Relaxed structures from a DFT study of a neutral Ge atom on Si's site in clean Si(001)-2×1, with its top layer of Ge

They can include metastable forms and reference structures, such as a clean host or a free molecule. Learned potentials proposed many of the starting structures, and made any amorphous part.

A slab (Ge17H32Si207), relaxed in r2SCAN+rVV10 with the first 64 atoms held:
256
Lattice="15.3748 0 0 0 15.3748 0 0 0 32.5" pbc="T T F"
H 1.133 1.922 6
H 2.711 1.922 6
H 4.977 1.922 6
H 6.554 1.922 6
H 8.82 1.922 6
H 10.398 1.922 6
H 12.664 1.922 6
H 14.242 1.922 6
H 1.133 5.766 6
H 2.711 5.766 6
H 4.977 5.766 6
H 6.554 5.766 6
H 8.82 5.766 6
H 10.398 5.766 6
H 12.664 5.766 6
H 14.242 5.766 6
H 1.133 9.609 6
H 2.711 9.609 6
H 4.977 9.609 6
H 6.554 9.609 6
H 8.82 9.609 6
H 10.398 9.609 6
H 12.664 9.609 6
H 14.242 9.609 6
H 1.133 13.453 6
H 2.711 13.453 6
H 4.977 13.453 6
H 6.554 13.453 6
H 8.82 13.453 6
H 10.398 13.453 6
H 12.664 13.453 6
H 14.242 13.453 6
Si 0 1.922 6.968
Si 3.844 1.922 6.968
Si 7.687 1.922 6.968
Si 11.531 1.922 6.968
Si 0 5.766 6.968
Si 3.844 5.766 6.968
Si 7.687 5.766 6.968
Si 11.531 5.766 6.968
Si 0 9.609 6.968
Si 3.844 9.609 6.968
Si 7.687 9.609 6.968
Si 11.531 9.609 6.968
Si 0 13.453 6.968
Si 3.844 13.453 6.968
Si 7.687 13.453 6.968
Si 11.531 13.453 6.968
Si 0 0 8.327
Si 3.844 0 8.327
Si 7.687 0 8.327
Si 11.531 0 8.327
Si 0 3.844 8.327
Si 3.844 3.844 8.327
Si 7.687 3.844 8.327
Si 11.531 3.844 8.327
Si 0 7.687 8.327
Si 3.844 7.687 8.327
Si 7.687 7.687 8.327
Si 11.531 7.687 8.327
Si 0 11.531 8.327
Si 3.844 11.531 8.327
Si 7.687 11.531 8.327
Si 11.531 11.531 8.327
Si 1.922 0 9.682
Si 5.765 0 9.687
Si 9.609 0 9.682
Si 13.453 0 9.687
Si 1.922 3.844 9.682
Si 5.766 3.844 9.687
Si 9.609 3.844 9.682
Si 13.453 3.844 9.687
Si 1.922 7.687 9.682
Si 5.765 7.687 9.687
Si 9.609 7.687 9.682
Si 13.453 7.687 9.687
Si 1.922 11.531 9.682
Si 5.766 11.531 9.687
Si 9.609 11.531 9.682
Si 13.453 11.531 9.687
Si 1.922 1.922 11.038
Si 5.766 1.922 11.048
Si 9.609 1.922 11.038
Si 13.453 1.922 11.048
Si 1.922 5.766 11.038
Si 5.766 5.766 11.048
Si 9.609 5.766 11.038
Si 13.453 5.766 11.048
Si 1.922 9.609 11.038
Si 5.766 9.609 11.048
Si 9.609 9.609 11.038
Si 13.453 9.609 11.048
Si 1.922 13.453 11.038
Si 5.766 13.453 11.047
Si 9.609 13.453 11.038
Si 13.453 13.453 11.047
Si 0.006 1.922 12.401
Si 3.838 1.922 12.401
Si 7.693 1.922 12.401
Si 11.525 1.922 12.401
Si 0.006 5.765 12.401
Si 3.838 5.766 12.401
Si 7.693 5.765 12.401
Si 11.525 5.766 12.401
Si 0.006 9.609 12.401
Si 3.838 9.609 12.401
Si 7.693 9.609 12.401
Si 11.525 9.609 12.401
Si 0.005 13.452 12.401
Si 3.838 13.453 12.401
Si 7.693 13.452 12.401
Si 11.526 13.453 12.401
Si 0.013 -0.001 13.759
Si 3.838 0 13.76
Si 7.7 0 13.76
Si 11.526 0 13.76
Si 0.006 3.844 13.761
Si 3.831 3.844 13.76
Si 7.693 3.843 13.761
Si 11.518 3.844 13.76
Si 0.013 7.687 13.76
Si 3.838 7.688 13.761
Si 7.7 7.687 13.76
Si 11.525 7.688 13.761
Si 0.005 11.531 13.76
Si 3.831 11.531 13.76
Si 7.693 11.531 13.76
Si 11.519 11.532 13.759
Si 1.925 -0.001 15.138
Si 5.77 0 15.1
Si 9.614 -0.001 15.138
Si 13.458 0 15.1
Si 1.918 3.844 15.139
Si 5.761 3.844 15.1
Si 9.605 3.844 15.139
Si 13.448 3.844 15.1
Si 1.926 7.687 15.139
Si 5.77 7.688 15.1
Si 9.613 7.687 15.139
Si 13.458 7.687 15.1
Si 1.917 11.532 15.138
Si 5.761 11.531 15.1
Si 9.606 11.532 15.138
Si 13.448 11.531 15.1
Si 13.453 13.453 16.45
Si 1.921 1.921 16.505
Si 5.766 1.922 16.451
Si 9.611 1.92 16.505
Si 13.453 1.922 16.451
Si 1.923 5.766 16.507
Si 5.765 5.766 16.451
Si 9.609 5.765 16.507
Si 13.453 5.766 16.451
Si 1.92 9.611 16.505
Si 5.766 9.609 16.451
Si 9.61 9.61 16.505
Si 13.453 9.609 16.451
Si 1.923 13.453 16.506
Si 5.765 13.453 16.451
Si 9.609 13.453 16.506
Si 3.87 1.921 17.836
Si 7.661 1.919 17.835
Si 11.56 1.922 17.838
Si 15.347 1.922 17.838
Si 3.873 5.765 17.839
Si 7.658 5.766 17.839
Si 11.56 5.765 17.838
Si 15.346 5.766 17.838
Si 3.87 9.612 17.835
Si 7.661 9.61 17.836
Si 11.559 9.609 17.838
Si 15.346 9.608 17.838
Si 3.873 13.453 17.838
Si 7.658 13.453 17.838
Si 11.559 13.452 17.836
Si 15.346 13.454 17.836
Si 3.869 0.001 19.197
Si 7.621 -0.001 19.199
Si 11.556 -0.001 19.194
Si 15.309 -0.001 19.196
Si 3.908 3.841 19.196
Si 7.666 3.84 19.193
Si 11.598 3.844 19.198
Si 15.351 3.844 19.197
Si 3.865 7.691 19.193
Si 7.624 7.69 19.196
Si 11.555 7.686 19.197
Si 15.309 7.687 19.199
Si 3.911 11.532 19.198
Si 7.662 11.531 19.197
Si 11.597 11.531 19.196
Si 15.35 11.532 19.194
Si 1.898 0.002 20.462
Si 1.946 3.847 20.466
Si 9.634 3.844 20.465
Si 1.897 7.689 20.465
Si 9.585 7.685 20.466
Si 1.945 11.534 20.461
Si 9.633 11.53 20.461
Si 9.586 15.373 20.461
Si 5.793 3.819 20.632
Si 13.48 3.844 20.645
Si 5.738 7.713 20.633
Si 13.426 7.686 20.645
Si 5.792 11.534 20.648
Si 13.48 11.532 20.642
Si 5.739 15.372 20.648
Si 13.426 15.373 20.642
Si 1.922 1.924 21.804
Si 9.612 1.92 21.801
Si 1.915 5.768 21.81
Si 9.617 5.763 21.811
Si 1.92 9.613 21.802
Si 9.609 9.608 21.803
Si 1.922 13.455 21.803
Si 9.609 13.451 21.803
Si 5.767 1.916 22.042
Si 13.454 1.919 22.033
Si 13.453 5.765 22.038
Si 5.765 9.615 22.042
Si 13.452 9.611 22.033
Si 5.766 13.453 22.039
Si 13.453 13.452 22.036
Ge 5.766 5.765 22.055
Si 0.076 1.792 23.301
Si 7.771 1.8 23.305
Si 3.765 2.049 23.306
Si 11.458 2.045 23.3
Si 3.733 5.631 23.339
Si 11.462 5.632 23.309
Si 0.07 5.896 23.308
Si 7.798 5.9 23.339
Si 0.073 9.484 23.302
Si 7.767 9.482 23.306
Si 3.76 9.732 23.305
Si 11.455 9.737 23.3
Si 3.767 13.32 23.305
Si 11.455 13.32 23.304
Si 0.077 13.583 23.303
Si 7.765 13.585 23.305
Ge 0.927 3.842 24.121
Ge 8.645 3.841 24.133
Ge 2.887 7.69 24.132
Ge 10.604 7.686 24.12
Ge 0.935 11.532 24.116
Ge 8.625 11.535 24.116
Ge 2.906 15.371 24.114
Ge 10.595 15.371 24.114
Ge 0.526 0.001 24.913
Ge 8.216 0.004 24.913
Ge 3.301 3.828 24.933
Ge 11.027 3.834 24.917
Ge 0.505 7.695 24.916
Ge 8.231 7.704 24.933
Ge 3.316 11.527 24.915
Ge 11.006 11.528 24.913

A slab (Ge17H32Si207), relaxed in r2SCAN+rVV10 with the first 64 atoms held:
256
Lattice="15.3748 0 0 0 15.3748 0 0 0 32.5" pbc="T T F"
H 1.133 1.922 6
H 2.711 1.922 6
H 4.977 1.922 6
H 6.554 1.922 6
H 8.82 1.922 6
H 10.398 1.922 6
H 12.664 1.922 6
H 14.242 1.922 6
H 1.133 5.766 6
H 2.711 5.766 6
H 4.977 5.766 6
H 6.554 5.766 6
H 8.82 5.766 6
H 10.398 5.766 6
H 12.664 5.766 6
H 14.242 5.766 6
H 1.133 9.609 6
H 2.711 9.609 6
H 4.977 9.609 6
H 6.554 9.609 6
H 8.82 9.609 6
H 10.398 9.609 6
H 12.664 9.609 6
H 14.242 9.609 6
H 1.133 13.453 6
H 2.711 13.453 6
H 4.977 13.453 6
H 6.554 13.453 6
H 8.82 13.453 6
H 10.398 13.453 6
H 12.664 13.453 6
H 14.242 13.453 6
Si 0 1.922 6.968
Si 3.844 1.922 6.968
Si 7.687 1.922 6.968
Si 11.531 1.922 6.968
Si 0 5.766 6.968
Si 3.844 5.766 6.968
Si 7.687 5.766 6.968
Si 11.531 5.766 6.968
Si 0 9.609 6.968
Si 3.844 9.609 6.968
Si 7.687 9.609 6.968
Si 11.531 9.609 6.968
Si 0 13.453 6.968
Si 3.844 13.453 6.968
Si 7.687 13.453 6.968
Si 11.531 13.453 6.968
Si 0 0 8.327
Si 3.844 0 8.327
Si 7.687 0 8.327
Si 11.531 0 8.327
Si 0 3.844 8.327
Si 3.844 3.844 8.327
Si 7.687 3.844 8.327
Si 11.531 3.844 8.327
Si 0 7.687 8.327
Si 3.844 7.687 8.327
Si 7.687 7.687 8.327
Si 11.531 7.687 8.327
Si 0 11.531 8.327
Si 3.844 11.531 8.327
Si 7.687 11.531 8.327
Si 11.531 11.531 8.327
Si 1.922 0 9.681
Si 5.766 0 9.687
Si 9.609 0 9.681
Si 13.453 0 9.687
Si 1.922 3.844 9.681
Si 5.765 3.844 9.687
Si 9.609 3.844 9.682
Si 13.453 3.844 9.687
Si 1.922 7.687 9.681
Si 5.766 7.687 9.687
Si 9.61 7.687 9.681
Si 13.453 7.687 9.687
Si 1.922 11.531 9.681
Si 5.765 11.531 9.687
Si 9.609 11.531 9.681
Si 13.453 11.531 9.687
Si 1.922 1.922 11.037
Si 5.765 1.922 11.048
Si 9.609 1.922 11.038
Si 13.453 1.922 11.048
Si 1.922 5.766 11.037
Si 5.766 5.766 11.048
Si 9.609 5.766 11.038
Si 13.453 5.766 11.048
Si 1.922 9.609 11.037
Si 5.765 9.609 11.048
Si 9.609 9.609 11.038
Si 13.453 9.609 11.048
Si 1.922 13.453 11.036
Si 5.765 13.453 11.048
Si 9.609 13.453 11.037
Si 13.453 13.453 11.048
Si 0.006 1.922 12.401
Si 3.838 1.923 12.401
Si 7.693 1.921 12.401
Si 11.525 1.923 12.401
Si 0.006 5.765 12.401
Si 3.837 5.766 12.401
Si 7.694 5.765 12.402
Si 11.525 5.766 12.402
Si 0.006 9.608 12.401
Si 3.838 9.609 12.401
Si 7.693 9.609 12.401
Si 11.525 9.61 12.401
Si 0.007 13.453 12.401
Si 3.837 13.453 12.401
Si 7.694 13.453 12.401
Si 11.525 13.453 12.401
Si 0.007 0 13.76
Si 3.829 0 13.759
Si 7.693 0 13.761
Si 11.518 0.001 13.76
Si 0.013 3.844 13.76
Si 3.838 3.844 13.761
Si 7.7 3.843 13.76
Si 11.525 3.844 13.761
Si 0.006 7.687 13.761
Si 3.831 7.688 13.76
Si 7.693 7.687 13.761
Si 11.518 7.688 13.76
Si 0.015 11.531 13.759
Si 3.837 11.531 13.76
Si 7.701 11.531 13.76
Si 11.526 11.532 13.761
Si 1.918 0.001 15.14
Si 5.759 -0.001 15.098
Si 9.605 0 15.139
Si 13.449 0 15.098
Si 1.926 3.844 15.14
Si 5.77 3.844 15.1
Si 9.613 3.843 15.139
Si 13.458 3.844 15.1
Si 1.918 7.687 15.14
Si 5.761 7.687 15.1
Si 9.605 7.688 15.139
Si 13.448 7.687 15.1
Si 1.926 11.53 15.14
Si 5.769 11.531 15.098
Si 9.613 11.531 15.139
Si 13.459 11.533 15.098
Si 5.763 1.92 16.448
Si 13.454 1.921 16.449
Si 5.765 9.61 16.449
Si 13.456 9.611 16.448
Si 5.764 13.452 16.449
Si 13.454 13.454 16.449
Si 1.921 1.923 16.509
Si 9.609 1.922 16.507
Si 1.922 5.766 16.508
Si 5.766 5.765 16.451
Si 9.609 5.765 16.506
Si 13.453 5.766 16.451
Si 1.923 9.608 16.508
Si 9.61 9.609 16.507
Si 1.922 13.453 16.507
Si 9.609 13.453 16.506
Si 3.873 1.921 17.839
Si 7.655 1.919 17.834
Si 11.562 1.919 17.836
Si 15.344 1.925 17.84
Si 3.873 5.765 17.839
Si 7.659 5.765 17.838
Si 11.559 5.766 17.838
Si 15.346 5.766 17.839
Si 3.874 9.607 17.839
Si 7.657 9.612 17.836
Si 11.564 9.612 17.834
Si 15.346 9.611 17.839
Si 3.873 13.452 17.838
Si 7.657 13.451 17.835
Si 11.562 13.455 17.835
Si 15.346 13.454 17.838
Si 3.91 -0.001 19.198
Si 11.597 -0.001 19.197
Si 15.349 0.001 19.196
Si 3.869 3.844 19.198
Si 7.613 3.84 19.193
Si 11.558 3.841 19.194
Si 15.305 3.846 19.2
Si 3.914 7.685 19.2
Si 7.66 7.689 19.194
Si 11.606 7.691 19.193
Si 15.35 7.688 19.198
Si 3.87 11.53 19.196
Si 7.622 11.531 19.197
Si 11.559 11.533 19.194
Si 15.309 11.533 19.198
Si 7.66 15.372 19.194
Si 9.58 3.808 20.443
Si 9.639 7.721 20.443
Si 1.946 0.001 20.462
Si 1.896 3.844 20.462
Si 1.948 7.689 20.462
Si 1.898 11.533 20.462
Si 9.589 11.537 20.458
Si 9.63 15.368 20.458
Si 13.479 0.002 20.646
Si 5.74 11.529 20.646
Si 13.427 11.533 20.645
Si 5.792 15.373 20.645
Si 5.738 3.843 20.65
Si 13.423 3.847 20.651
Si 5.795 7.684 20.651
Si 13.481 7.688 20.651
Si 1.921 1.923 21.803
Si 9.607 1.907 21.801
Si 1.922 5.767 21.802
Ge 9.609 5.765 21.804
Si 1.923 9.611 21.803
Si 9.612 9.622 21.8
Si 1.922 13.454 21.803
Si 9.61 13.452 21.803
Si 5.765 1.918 22.037
Si 13.452 1.923 22.038
Si 5.764 5.763 22.048
Si 13.455 5.768 22.048
Si 5.768 9.608 22.038
Si 13.454 9.612 22.037
Si 5.766 13.451 22.037
Si 13.453 13.455 22.037
Si 3.766 1.792 23.304
Si 11.449 1.809 23.298
Si 0.077 2.049 23.304
Si 7.764 2.042 23.304
Si 0.083 5.635 23.304
Si 3.762 5.894 23.304
Si 3.769 9.48 23.305
Si 11.454 9.49 23.303
Si 0.078 9.738 23.304
Si 7.77 9.723 23.298
Si 0.077 13.323 23.304
Si 7.765 13.314 23.304
Si 3.767 13.581 23.303
Si 11.455 13.592 23.304
Si 7.734 5.622 23.357
Si 11.485 5.91 23.357
Ge 2.906 3.842 24.117
Ge 10.601 3.859 24.133
Ge 0.939 7.687 24.117
Ge 8.617 7.673 24.134
Ge 2.908 11.53 24.115
Ge 10.596 11.541 24.113
Ge 0.937 15.373 24.116
Ge 8.623 15.366 24.114
Ge 3.317 -0.001 24.913
Ge 11.004 0.013 24.911
Ge 0.527 3.842 24.914
Ge 8.215 3.817 24.935
Ge 3.318 7.687 24.914
Ge 11.003 7.715 24.934
Ge 0.528 11.53 24.914
Ge 8.216 11.519 24.911

A slab (Ge17H32Si207), relaxed in r2SCAN+rVV10 with the first 64 atoms held:
256
Lattice="15.3748 0 0 0 15.3748 0 0 0 32.5" pbc="T T F"
H 1.133 1.922 6
H 2.711 1.922 6
H 4.977 1.922 6
H 6.554 1.922 6
H 8.82 1.922 6
H 10.398 1.922 6
H 12.664 1.922 6
H 14.242 1.922 6
H 1.133 5.766 6
H 2.711 5.766 6
H 4.977 5.766 6
H 6.554 5.766 6
H 8.82 5.766 6
H 10.398 5.766 6
H 12.664 5.766 6
H 14.242 5.766 6
H 1.133 9.609 6
H 2.711 9.609 6
H 4.977 9.609 6
H 6.554 9.609 6
H 8.82 9.609 6
H 10.398 9.609 6
H 12.664 9.609 6
H 14.242 9.609 6
H 1.133 13.453 6
H 2.711 13.453 6
H 4.977 13.453 6
H 6.554 13.453 6
H 8.82 13.453 6
H 10.398 13.453 6
H 12.664 13.453 6
H 14.242 13.453 6
Si 0 1.922 6.968
Si 3.844 1.922 6.968
Si 7.687 1.922 6.968
Si 11.531 1.922 6.968
Si 0 5.766 6.968
Si 3.844 5.766 6.968
Si 7.687 5.766 6.968
Si 11.531 5.766 6.968
Si 0 9.609 6.968
Si 3.844 9.609 6.968
Si 7.687 9.609 6.968
Si 11.531 9.609 6.968
Si 0 13.453 6.968
Si 3.844 13.453 6.968
Si 7.687 13.453 6.968
Si 11.531 13.453 6.968
Si 0 0 8.327
Si 3.844 0 8.327
Si 7.687 0 8.327
Si 11.531 0 8.327
Si 0 3.844 8.327
Si 3.844 3.844 8.327
Si 7.687 3.844 8.327
Si 11.531 3.844 8.327
Si 0 7.687 8.327
Si 3.844 7.687 8.327
Si 7.687 7.687 8.327
Si 11.531 7.687 8.327
Si 0 11.531 8.327
Si 3.844 11.531 8.327
Si 7.687 11.531 8.327
Si 11.531 11.531 8.327
Si 1.922 0 9.681
Si 5.765 0 9.687
Si 9.609 0 9.681
Si 13.453 0 9.687
Si 1.922 3.844 9.681
Si 5.766 3.844 9.687
Si 9.609 3.844 9.682
Si 13.453 3.844 9.687
Si 1.922 7.687 9.681
Si 5.765 7.687 9.687
Si 9.609 7.687 9.682
Si 13.453 7.687 9.687
Si 1.922 11.531 9.681
Si 5.766 11.531 9.687
Si 9.609 11.531 9.681
Si 13.453 11.531 9.687
Si 1.922 1.922 11.037
Si 5.765 1.922 11.048
Si 9.609 1.922 11.038
Si 13.453 1.922 11.048
Si 1.922 5.766 11.037
Si 5.766 5.766 11.048
Si 9.609 5.766 11.038
Si 13.453 5.766 11.048
Si 1.922 9.609 11.037
Si 5.765 9.609 11.048
Si 9.609 9.609 11.038
Si 13.453 9.609 11.048
Si 1.922 13.453 11.036
Si 5.765 13.453 11.048
Si 9.609 13.453 11.037
Si 13.453 13.453 11.048
Si 0.006 1.922 12.401
Si 3.837 1.922 12.401
Si 7.694 1.922 12.401
Si 11.525 1.922 12.401
Si 0.006 5.765 12.401
Si 3.838 5.766 12.401
Si 7.693 5.765 12.401
Si 11.525 5.766 12.401
Si 0.006 9.609 12.401
Si 3.837 9.609 12.401
Si 7.693 9.609 12.401
Si 11.525 9.609 12.401
Si 0.007 13.452 12.401
Si 3.837 13.454 12.401
Si 7.693 13.453 12.401
Si 11.525 13.453 12.401
Si 0.015 -0.001 13.759
Si 3.837 0.001 13.76
Si 7.701 0 13.76
Si 11.526 0 13.761
Si 0.006 3.844 13.761
Si 3.831 3.844 13.76
Si 7.693 3.843 13.761
Si 11.518 3.844 13.76
Si 0.013 7.687 13.76
Si 3.837 7.687 13.761
Si 7.7 7.687 13.76
Si 11.525 7.688 13.761
Si 0.007 11.53 13.76
Si 3.829 11.532 13.759
Si 7.693 11.531 13.761
Si 11.518 11.531 13.76
Si 1.926 0.001 15.14
Si 5.769 0 15.098
Si 9.614 0 15.139
Si 13.459 -0.002 15.098
Si 1.918 3.844 15.14
Si 5.761 3.844 15.1
Si 9.605 3.843 15.139
Si 13.448 3.844 15.1
Si 1.926 7.687 15.14
Si 5.77 7.687 15.1
Si 9.613 7.688 15.139
Si 13.458 7.687 15.1
Si 1.918 11.53 15.14
Si 5.759 11.533 15.098
Si 9.605 11.531 15.139
Si 13.449 11.531 15.098
Si 5.765 1.921 16.449
Si 13.456 1.92 16.448
Si 5.763 9.611 16.448
Si 13.454 9.61 16.449
Si 5.764 13.454 16.449
Si 13.454 13.452 16.449
Si 1.923 1.923 16.509
Si 9.61 1.922 16.507
Si 1.922 5.766 16.508
Si 5.766 5.766 16.452
Si 9.609 5.765 16.506
Si 13.453 5.765 16.452
Si 1.921 9.608 16.509
Si 9.609 9.609 16.507
Si 1.922 13.453 16.507
Si 9.609 13.453 16.506
Si 3.874 1.924 17.84
Si 7.657 1.92 17.836
Si 11.564 1.918 17.834
Si 15.346 1.921 17.839
Si 3.873 5.766 17.839
Si 7.66 5.767 17.838
Si 11.559 5.764 17.838
Si 15.346 5.765 17.839
Si 3.873 9.61 17.839
Si 7.655 9.612 17.834
Si 11.562 9.611 17.836
Si 15.344 9.607 17.84
Si 3.872 13.453 17.838
Si 7.657 13.455 17.835
Si 11.562 13.45 17.835
Si 15.346 13.453 17.838
Si 3.87 0.001 19.197
Si 7.621 0 19.197
Si 15.309 -0.001 19.198
Si 3.914 3.846 19.2
Si 7.66 3.842 19.194
Si 11.606 3.839 19.193
Si 15.35 3.844 19.198
Si 3.869 7.688 19.199
Si 7.613 7.691 19.193
Si 11.558 7.689 19.194
Si 15.305 7.685 19.2
Si 3.91 11.532 19.198
Si 7.66 11.534 19.193
Si 11.597 11.531 19.197
Si 15.349 11.53 19.196
Si 11.559 15.372 19.194
Si 9.639 3.808 20.442
Si 9.58 7.722 20.443
Si 1.898 0.001 20.462
Si 1.948 3.844 20.462
Si 1.896 7.689 20.463
Si 1.946 11.532 20.461
Si 9.63 11.537 20.458
Si 9.588 15.368 20.458
Si 5.74 0.001 20.646
Si 5.792 11.534 20.645
Si 13.479 11.529 20.646
Si 13.427 15.372 20.645
Si 5.795 3.847 20.651
Si 13.481 3.843 20.651
Si 5.738 7.688 20.651
Si 13.423 7.683 20.651
Si 1.923 1.923 21.804
Si 9.612 1.908 21.8
Si 1.923 5.766 21.802
Ge 9.61 5.765 21.803
Si 1.921 9.611 21.804
Si 9.607 9.623 21.801
Si 1.923 13.454 21.802
Si 9.609 13.452 21.803
Si 5.767 1.923 22.038
Si 13.454 1.918 22.038
Si 5.764 5.768 22.048
Si 13.455 5.763 22.048
Si 5.765 9.613 22.038
Si 13.452 9.607 22.038
Si 5.766 13.455 22.037
Si 13.453 13.45 22.037
Si 0.078 1.791 23.304
Si 7.77 1.808 23.297
Si 11.454 2.042 23.303
Si 3.769 2.051 23.304
Si 3.762 5.636 23.305
Si 0.083 5.893 23.304
Si 0.076 9.478 23.305
Si 7.765 9.489 23.303
Si 3.766 9.739 23.304
Si 11.449 9.723 23.298
Si 3.767 13.324 23.304
Si 11.455 13.313 23.305
Si 0.078 13.58 23.303
Si 7.764 13.591 23.305
Si 11.484 5.622 23.357
Si 7.735 5.909 23.357
Ge 2.908 0 24.115
Ge 0.938 3.841 24.118
Ge 8.617 3.859 24.134
Ge 2.906 7.688 24.116
Ge 10.601 7.673 24.133
Ge 0.936 11.529 24.117
Ge 8.623 11.54 24.115
Ge 10.594 15.365 24.112
Ge 8.215 0.012 24.91
Ge 3.318 3.842 24.915
Ge 11.004 3.816 24.934
Ge 0.527 7.686 24.914
Ge 8.216 7.715 24.933
Ge 3.317 11.531 24.914
Ge 11.004 11.518 24.912
Ge 0.529 15.372 24.913
